Relaxed structures from a DFT study of Mn substituting for Al at the Σ5 (310)[001] symmetric tilt grain boundary in CsCl-type IrAl

They can include metastable forms and reference structures, such as a clean host or a free molecule. Learned potentials proposed many of the starting structures, and made any amorphous part.

A slab (Al77Ir78Mn, net moment 4.4 μB), relaxed in r2SCAN with the first 24 atoms held:
156
Lattice="8.9808 0 0 0 9.4666 0 0 0 38.58" pbc="T T F"
Al 1.499 7.913 16.852
Al 4.492 7.913 16.852
Al 7.486 7.913 16.852
Al 1.499 1.309 17.515
Al 4.492 1.309 17.515
Al 7.486 1.309 17.515
Ir 0.002 5.98 17.542
Ir 2.995 5.98 17.542
Ir 5.989 5.98 17.542
Al 1.499 4.112 18.808
Al 4.492 4.112 18.808
Al 7.486 4.112 18.808
Ir 0.002 9.014 18.815
Ir 2.995 9.014 18.815
Ir 5.989 9.014 18.815
Al 1.499 1.297 20.113
Al 4.492 1.297 20.113
Al 7.486 1.297 20.113
Ir 0.002 5.979 20.097
Ir 2.995 5.979 20.097
Ir 5.989 5.979 20.097
Al 1.499 7.908 20.777
Al 4.492 7.908 20.777
Al 7.486 7.908 20.777
Mn 1.5 5.129 6.298
Al 4.471 5.064 6.487
Al 7.511 5.063 6.488
Ir 5.992 3.245 7.346
Ir 0.003 3.234 7.358
Ir 3.001 3.234 7.357
Al 4.493 1.302 8.041
Al 7.488 1.302 8.041
Al 1.501 1.3 8.057
Ir 0.001 6.146 8.208
Ir 2.999 6.146 8.209
Ir 5.991 6.147 8.188
Al 1.5 4.271 9.078
Al 4.495 4.261 9.109
Al 7.487 4.261 9.109
Ir -0.001 8.988 9.114
Ir 2.997 8.988 9.115
Ir 5.989 8.993 9.115
Al 1.5 7.108 9.984
Al 4.494 7.106 9.977
Al 7.486 7.107 9.977
Ir 0.005 2.333 10.104
Ir 2.995 2.333 10.104
Ir 5.991 2.334 10.099
Al 1.499 0.41 10.93
Al 4.492 0.413 10.93
Al 7.488 0.413 10.93
Ir 0.005 5.181 11.032
Ir 2.995 5.181 11.032
Ir 5.99 5.185 11.028
Al 1.499 3.262 11.93
Al 4.493 3.262 11.93
Al 7.487 3.262 11.93
Ir 0.002 7.99 11.965
Ir 2.997 7.989 11.966
Ir 5.99 7.989 11.964
Ir 0.002 1.345 12.91
Ir 2.997 1.345 12.909
Ir 5.99 1.345 12.908
Al 1.499 6.106 12.904
Al 4.492 6.106 12.902
Al 7.487 6.106 12.902
Ir 0.002 4.189 13.835
Ir 2.996 4.189 13.835
Ir 5.99 4.189 13.835
Al 1.499 8.905 13.831
Al 4.493 8.905 13.831
Al 7.486 8.905 13.831
Al 1.499 2.297 14.801
Al 4.493 2.298 14.801
Al 7.486 2.297 14.801
Ir 0.002 7.035 14.795
Ir 2.996 7.035 14.795
Ir 5.989 7.034 14.794
Ir 0.002 0.337 15.745
Ir 2.996 0.337 15.745
Ir 5.989 0.337 15.745
Al 1.499 5.124 15.734
Al 4.493 5.124 15.734
Al 7.486 5.124 15.734
Ir 0.003 3.208 16.715
Ir 2.995 3.208 16.715
Ir 5.989 3.208 16.716
Ir 0.002 3.203 20.904
Ir 2.996 3.203 20.904
Ir 5.989 3.203 20.904
Ir 0.002 0.331 21.89
Ir 2.995 0.332 21.89
Ir 5.989 0.331 21.889
Al 1.499 5.121 21.896
Al 4.492 5.121 21.896
Al 7.486 5.121 21.896
Al 1.499 2.296 22.81
Al 4.493 2.296 22.81
Al 7.486 2.296 22.81
Ir 0.002 7.03 22.853
Ir 2.996 7.03 22.853
Ir 5.989 7.03 22.853
Ir 0.002 4.184 23.789
Ir 2.996 4.184 23.789
Ir 5.989 4.184 23.789
Al 1.499 8.891 23.808
Al 4.492 8.891 23.808
Al 7.486 8.891 23.808
Ir 0.002 1.347 24.708
Ir 2.996 1.347 24.708
Ir 5.989 1.347 24.708
Al 1.499 6.099 24.734
Al 4.493 6.099 24.734
Al 7.486 6.099 24.734
Al 1.499 3.261 25.683
Al 4.493 3.261 25.683
Al 7.486 3.261 25.683
Ir 0.002 7.982 25.703
Ir 2.996 7.982 25.703
Ir 5.989 7.982 25.703
Ir 0.002 5.151 26.605
Ir 2.996 5.151 26.605
Ir 5.989 5.151 26.605
Al 1.499 0.423 26.651
Al 4.493 0.423 26.651
Al 7.486 0.423 26.651
Ir 0.003 2.341 27.537
Ir 2.996 2.341 27.537
Ir 5.99 2.341 27.537
Al 1.499 7.04 27.66
Al 4.493 7.04 27.66
Al 7.487 7.04 27.66
Ir 0.003 8.967 28.494
Ir 2.996 8.967 28.494
Ir 5.99 8.967 28.494
Al 1.499 4.287 28.592
Al 4.493 4.287 28.592
Al 7.486 4.287 28.592
Al 1.5 1.417 29.471
Al 4.493 1.417 29.47
Al 7.487 1.417 29.47
Ir 0.002 6.163 29.474
Ir 2.995 6.163 29.474
Ir 5.989 6.164 29.474
Ir 0.003 3.306 30.367
Ir 2.997 3.306 30.367
Ir 5.99 3.307 30.367
Al 1.5 7.923 30.559
Al 4.493 7.923 30.559
Al 7.487 7.923 30.559
Ir 0.004 0.409 31.243
Ir 2.997 0.409 31.243
Ir 5.991 0.409 31.243
Al 1.5 2.237 32.082
Al 4.494 2.237 32.082
Al 7.487 2.237 32.083

A slab (Al77Ir78Mn, net moment 4.1 μB), relaxed in r2SCAN with the first 24 atoms held:
156
Lattice="8.9808 0 0 0 9.4666 0 0 0 38.58" pbc="T T F"
Al 1.499 7.913 16.852
Al 4.492 7.913 16.852
Al 7.486 7.913 16.852
Al 1.499 1.309 17.515
Al 4.492 1.309 17.515
Al 7.486 1.309 17.515
Ir 0.002 5.98 17.542
Ir 2.995 5.98 17.542
Ir 5.989 5.98 17.542
Al 1.499 4.112 18.808
Al 4.492 4.112 18.808
Al 7.486 4.112 18.808
Ir 0.002 9.014 18.815
Ir 2.995 9.014 18.815
Ir 5.989 9.014 18.815
Al 1.499 1.297 20.113
Al 4.492 1.297 20.113
Al 7.486 1.297 20.113
Ir 0.002 5.979 20.097
Ir 2.995 5.979 20.097
Ir 5.989 5.979 20.097
Al 1.499 7.908 20.777
Al 4.492 7.908 20.777
Al 7.486 7.908 20.777
Al 1.501 5.068 6.49
Al 4.495 5.068 6.49
Al 7.488 5.068 6.49
Ir 0.005 3.243 7.345
Ir 2.999 3.243 7.345
Ir 5.993 3.243 7.345
Al 1.5 1.299 8.037
Al 4.494 1.299 8.037
Al 7.488 1.299 8.037
Ir 0.003 6.149 8.191
Ir 2.997 6.149 8.191
Ir 5.991 6.149 8.191
Al 1.5 4.263 9.109
Al 4.494 4.263 9.109
Al 7.488 4.263 9.109
Ir 0.002 8.997 9.114
Ir 2.995 8.997 9.114
Ir 5.989 8.997 9.114
Al 1.5 7.115 9.977
Al 4.493 7.115 9.977
Al 7.487 7.115 9.977
Ir 0.003 2.338 10.098
Ir 2.997 2.338 10.098
Ir 5.991 2.338 10.098
Al 1.5 0.416 10.931
Al 4.493 0.416 10.931
Al 7.487 0.416 10.931
Ir 0.003 5.189 11.027
Ir 2.997 5.189 11.027
Ir 5.99 5.189 11.027
Al 1.5 3.265 11.929
Al 4.493 3.265 11.929
Al 7.487 3.265 11.929
Ir 0.003 7.992 11.964
Ir 2.996 7.992 11.964
Ir 5.99 7.992 11.964
Ir 0.002 1.348 12.907
Ir 2.996 1.348 12.907
Ir 5.99 1.348 12.907
Al 1.499 6.109 12.904
Al 4.493 6.109 12.904
Al 7.487 6.109 12.904
Ir 0.003 4.192 13.833
Ir 2.996 4.192 13.834
Ir 5.99 4.192 13.833
Al 1.499 8.908 13.83
Al 4.493 8.908 13.83
Al 7.486 8.908 13.83
Al 1.499 2.3 14.8
Al 4.493 2.3 14.8
Al 7.486 2.3 14.8
Ir 0.002 7.037 14.795
Ir 2.996 7.037 14.795
Ir 5.989 7.037 14.795
Ir 0.002 0.339 15.743
Ir 2.996 0.339 15.743
Ir 5.989 0.339 15.743
Al 1.499 5.125 15.733
Al 4.493 5.125 15.733
Al 7.486 5.125 15.733
Ir 0.003 3.209 16.716
Ir 2.996 3.209 16.715
Ir 5.99 3.208 16.715
Ir 0.002 3.202 20.905
Ir 2.995 3.203 20.905
Ir 5.989 3.202 20.904
Ir 0.002 0.33 21.89
Ir 2.996 0.33 21.89
Ir 5.989 0.33 21.89
Al 1.499 5.12 21.895
Al 4.493 5.12 21.895
Al 7.485 5.12 21.895
Al 1.499 2.293 22.811
Al 4.494 2.293 22.812
Al 7.485 2.293 22.811
Ir 0.002 7.029 22.852
Ir 2.996 7.029 22.852
Ir 5.989 7.029 22.852
Ir 0.002 4.181 23.786
Ir 2.996 4.181 23.786
Ir 5.989 4.181 23.787
Al 1.499 8.889 23.809
Al 4.492 8.889 23.81
Al 7.487 8.889 23.81
Ir 0.003 1.343 24.709
Ir 2.996 1.343 24.709
Ir 5.99 1.342 24.71
Al 1.499 6.097 24.733
Al 4.493 6.099 24.731
Al 7.487 6.099 24.731
Al 1.499 3.259 25.679
Al 4.492 3.258 25.679
Al 7.487 3.258 25.679
Ir 0.004 7.979 25.704
Ir 2.995 7.979 25.704
Ir 5.99 7.981 25.703
Ir 0.001 5.149 26.596
Ir 2.998 5.149 26.596
Ir 5.99 5.151 26.6
Al 1.5 0.414 26.66
Al 4.487 0.412 26.661
Al 7.492 0.412 26.661
Ir 0.004 2.337 27.531
Ir 2.995 2.338 27.532
Ir 5.99 2.335 27.53
Al 1.5 7.043 27.677
Al 4.495 7.042 27.66
Al 7.485 7.042 27.66
Ir 0.004 8.965 28.51
Ir 2.995 8.964 28.51
Ir 5.99 8.963 28.503
Al 1.5 4.276 28.571
Al 4.503 4.279 28.572
Al 7.477 4.279 28.572
Al 1.5 1.419 29.474
Al 4.497 1.425 29.466
Al 7.483 1.425 29.466
Ir 3.011 6.13 29.452
Ir 8.969 6.131 29.453
Ir 5.989 6.161 29.478
Ir 3.002 3.327 30.359
Ir 5.991 3.316 30.361
Ir 8.979 3.327 30.358
Al 4.471 7.928 30.553
Al 7.509 7.928 30.554
Mn 1.5 7.852 30.704
Ir 5.991 0.41 31.24
Ir 3.012 0.454 31.248
Ir 8.968 0.454 31.247
Al 1.499 2.269 32.069
Al 4.508 2.256 32.08
Al 7.473 2.257 32.081

A slab (Al77Ir78Mn, net moment 4.8 μB), relaxed in r2SCAN with the first 24 atoms held:
156
Lattice="8.9808 0 0 0 9.4666 0 0 0 38.58" pbc="T T F"
Al 1.499 7.913 16.852
Al 4.492 7.913 16.852
Al 7.486 7.913 16.852
Al 1.499 1.309 17.515
Al 4.492 1.309 17.515
Al 7.486 1.309 17.515
Ir 0.002 5.98 17.542
Ir 2.995 5.98 17.542
Ir 5.989 5.98 17.542
Al 1.499 4.112 18.808
Al 4.492 4.112 18.808
Al 7.486 4.112 18.808
Ir 0.002 9.014 18.815
Ir 2.995 9.014 18.815
Ir 5.989 9.014 18.815
Al 1.499 1.297 20.113
Al 4.492 1.297 20.113
Al 7.486 1.297 20.113
Ir 0.002 5.979 20.097
Ir 2.995 5.979 20.097
Ir 5.989 5.979 20.097
Al 1.499 7.908 20.777
Al 4.492 7.908 20.777
Al 7.486 7.908 20.777
Al 4.449 5.047 6.532
Al 7.534 5.046 6.532
Ir 5.992 3.244 7.345
Ir 0.046 3.225 7.389
Ir 2.96 3.224 7.39
Al 4.471 1.322 8.043
Al 7.511 1.322 8.042
Al 1.5 1.265 8.072
Ir 0 6.157 8.243
Ir 2.999 6.158 8.242
Ir 5.992 6.156 8.181
Al 1.501 4.309 9.061
Al 4.488 4.26 9.109
Al 7.493 4.259 9.109
Ir 3.002 8.978 9.114
Ir 5.989 8.995 9.101
Ir 8.975 8.979 9.114
Al 1.499 7.112 10.008
Al 4.494 7.095 9.973
Al 7.486 7.096 9.974
Ir 0.007 2.331 10.111
Ir 2.993 2.33 10.111
Ir 5.991 2.336 10.094
Al 1.499 0.406 10.929
Al 4.496 0.412 10.925
Al 7.484 0.412 10.925
Ir 0.006 5.173 11.042
Ir 2.993 5.173 11.041
Ir 5.99 5.181 11.027
Al 1.5 3.26 11.932
Al 4.493 3.259 11.93
Al 7.486 3.259 11.931
Ir 0 7.989 11.968
Ir 2.999 7.988 11.968
Ir 5.99 7.988 11.959
Ir 0.002 1.344 12.906
Ir 2.997 1.344 12.906
Ir 5.989 1.345 12.905
Al 1.499 6.107 12.907
Al 4.494 6.106 12.902
Al 7.485 6.106 12.902
Ir 0.002 4.189 13.835
Ir 2.997 4.189 13.835
Ir 5.99 4.187 13.837
Al 1.499 8.905 13.83
Al 4.495 8.905 13.83
Al 7.484 8.905 13.83
Al 1.499 2.296 14.799
Al 4.493 2.296 14.801
Al 7.487 2.296 14.801
Ir 0.002 7.034 14.795
Ir 2.996 7.034 14.795
Ir 5.989 7.033 14.793
Ir 0.002 0.338 15.742
Ir 2.996 0.338 15.742
Ir 5.989 0.337 15.743
Al 1.499 5.124 15.734
Al 4.493 5.123 15.735
Al 7.486 5.123 15.735
Ir 0.002 3.208 16.713
Ir 2.996 3.208 16.713
Ir 5.989 3.207 16.717
Ir 0.003 3.203 20.905
Ir 2.995 3.203 20.906
Ir 5.989 3.203 20.904
Ir 0.002 0.332 21.89
Ir 2.995 0.332 21.891
Ir 5.989 0.332 21.889
Al 1.499 5.121 21.896
Al 4.492 5.121 21.896
Al 7.486 5.12 21.896
Al 1.499 2.296 22.812
Al 4.492 2.296 22.811
Al 7.487 2.296 22.811
Ir 0.003 7.03 22.855
Ir 2.995 7.03 22.855
Ir 5.989 7.03 22.853
Ir 0.003 4.185 23.796
Ir 2.995 4.185 23.796
Ir 5.989 4.184 23.789
Al 1.499 8.893 23.806
Al 4.491 8.894 23.804
Al 7.487 8.893 23.804
Ir 0.003 1.348 24.715
Ir 2.994 1.348 24.716
Ir 5.989 1.348 24.709
Al 1.499 6.098 24.736
Al 4.493 6.099 24.732
Al 7.486 6.099 24.732
Al 1.499 3.261 25.689
Al 4.491 3.261 25.683
Al 7.488 3.261 25.683
Ir 0.003 7.984 25.703
Ir 2.995 7.984 25.703
Ir 5.989 7.985 25.698
Al 4.493 0.424 26.648
Al 7.486 0.424 26.648
Ir 5.989 5.149 26.604
Ir 2.999 5.159 26.621
Ir 8.979 5.16 26.62
Al 1.5 0.423 26.656
Ir 5.99 2.344 27.535
Ir 3 2.341 27.557
Ir 8.979 2.341 27.557
Al 4.508 7.046 27.646
Al 7.472 7.046 27.646
Al 1.5 7.04 27.661
Ir 0.001 8.959 28.501
Ir 2.999 8.959 28.501
Ir 5.991 8.968 28.494
Al 1.5 4.269 28.565
Al 4.495 4.293 28.598
Al 7.485 4.292 28.597
Al 1.499 1.424 29.478
Al 4.511 1.403 29.467
Al 7.469 1.404 29.467
Ir 0.002 6.168 29.505
Ir 2.997 6.168 29.507
Ir 5.99 6.178 29.474
Ir 3.004 3.329 30.407
Ir 5.989 3.304 30.369
Ir 8.975 3.33 30.407
Al 1.499 7.994 30.54
Al 4.494 7.932 30.575
Al 7.488 7.932 30.575
Ir 3.008 0.444 31.249
Ir 8.972 0.445 31.249
Ir 5.991 0.406 31.251
Mn 1.499 5.194 31.449
Al 1.5 2.219 32.111
Al 4.518 2.241 32.098
Al 7.462 2.242 32.098
